Relaxed structures from a DFT study of BH adsorbed on Ni(111)

They can include metastable forms and reference structures, such as a clean host or a free molecule. Learned potentials proposed many of the starting structures, and made any amorphous part.

A slab (BHNi64, net moment 38.2 μB), relaxed in rev-vdW-DF2 with the first 32 atoms held:
66
Lattice="9.8909 0 0 -4.9455 8.5658 0 0 0 22.5" pbc="T T F"
Ni 0 0 6
Ni 2.473 0 6
Ni 4.946 0 6
Ni 7.418 0 6
Ni -1.236 2.141 6
Ni 1.236 2.141 6
Ni 3.709 2.141 6
Ni 6.182 2.141 6
Ni -2.473 4.283 6
Ni 0 4.283 6
Ni 2.473 4.283 6
Ni 4.946 4.283 6
Ni -3.709 6.424 6
Ni -1.236 6.424 6
Ni 1.236 6.424 6
Ni 3.709 6.424 6
Ni 0 1.428 8.019
Ni 2.473 1.428 8.019
Ni 4.946 1.428 8.019
Ni 7.418 1.428 8.019
Ni -1.236 3.569 8.019
Ni 1.236 3.569 8.019
Ni 3.709 3.569 8.019
Ni 6.182 3.569 8.019
Ni -2.473 5.71 8.019
Ni 0 5.71 8.019
Ni 2.473 5.71 8.019
Ni 4.946 5.71 8.019
Ni -3.709 7.852 8.019
Ni -1.236 7.852 8.019
Ni 1.236 7.852 8.019
Ni 3.709 7.852 8.019
Ni 1.241 0.708 10.032
Ni 3.714 0.711 10.033
Ni 6.186 0.713 10.035
Ni 8.659 0.711 10.033
Ni 0.002 2.854 10.031
Ni 2.48 2.854 10.032
Ni 4.955 2.853 10.031
Ni 7.42 2.853 10.032
Ni -1.234 4.997 10.032
Ni 1.241 4.994 10.033
Ni 3.715 4.998 10.032
Ni 6.186 4.994 10.021
Ni -2.466 7.131 10.031
Ni 0.003 7.135 10.035
Ni 2.479 7.135 10.034
Ni 4.947 7.132 10.032
Ni -1.229 2.139 12.03
Ni 1.242 2.138 12.028
Ni 3.714 2.139 12.03
Ni 6.188 2.131 12.035
Ni 0.006 4.278 12.03
Ni 2.478 4.279 12.031
Ni -1.224 6.425 12.035
Ni 1.242 6.42 12.03
Ni 3.708 6.425 12.035
Ni -4.939 8.563 12.031
Ni -2.468 8.563 12.03
Ni 0.005 8.563 12.03
Ni 2.479 8.563 12.03
Ni -2.456 4.274 12.071
Ni 4.938 4.271 12.07
Ni -3.702 6.437 12.07
B 6.184 4.996 13.393
H 6.184 4.996 14.595

A slab (BHNi64, net moment 38.4 μB), relaxed in rev-vdW-DF2 with the first 32 atoms held:
66
Lattice="9.8909 0 0 -4.9455 8.5658 0 0 0 22.5" pbc="T T F"
Ni 0 0 6
Ni 2.473 0 6
Ni 4.946 0 6
Ni 7.418 0 6
Ni -1.236 2.141 6
Ni 1.236 2.141 6
Ni 3.709 2.141 6
Ni 6.182 2.141 6
Ni -2.473 4.283 6
Ni 0 4.283 6
Ni 2.473 4.283 6
Ni 4.946 4.283 6
Ni -3.709 6.424 6
Ni -1.236 6.424 6
Ni 1.236 6.424 6
Ni 3.709 6.424 6
Ni 0 1.428 8.019
Ni 2.473 1.428 8.019
Ni 4.946 1.428 8.019
Ni 7.418 1.428 8.019
Ni -1.236 3.569 8.019
Ni 1.236 3.569 8.019
Ni 3.709 3.569 8.019
Ni 6.182 3.569 8.019
Ni -2.473 5.71 8.019
Ni 0 5.71 8.019
Ni 2.473 5.71 8.019
Ni 4.946 5.71 8.019
Ni -3.709 7.852 8.019
Ni -1.236 7.852 8.019
Ni 1.236 7.852 8.019
Ni 3.709 7.852 8.019
Ni 1.237 0.714 10.032
Ni 3.713 0.716 10.024
Ni 6.183 0.713 10.033
Ni 8.653 0.716 10.025
Ni 0.002 2.853 10.035
Ni 2.473 2.853 10.035
Ni 4.946 2.856 10.033
Ni 7.42 2.856 10.033
Ni -1.237 4.999 10.035
Ni 1.237 4.997 10.032
Ni 3.712 5 10.035
Ni 6.183 4.994 10.025
Ni -2.473 7.139 10.032
Ni -0.002 7.139 10.035
Ni 2.477 7.139 10.035
Ni 4.947 7.139 10.032
Ni 4.941 0.002 12.027
Ni 7.423 0.002 12.027
Ni -1.235 2.137 12.027
Ni 3.708 2.137 12.027
Ni 6.182 2.142 12.03
Ni 1.237 2.152 12.043
Ni -2.476 4.286 12.027
Ni 0 4.283 12.03
Ni 2.474 4.283 12.029
Ni 4.95 4.286 12.027
Ni -1.227 6.42 12.043
Ni 1.237 6.426 12.029
Ni 3.701 6.42 12.042
Ni 0 0.001 12.077
Ni 2.475 0.002 12.077
Ni -3.709 6.424 12.077
B -3.706 7.853 13.415
H -3.703 7.855 14.618
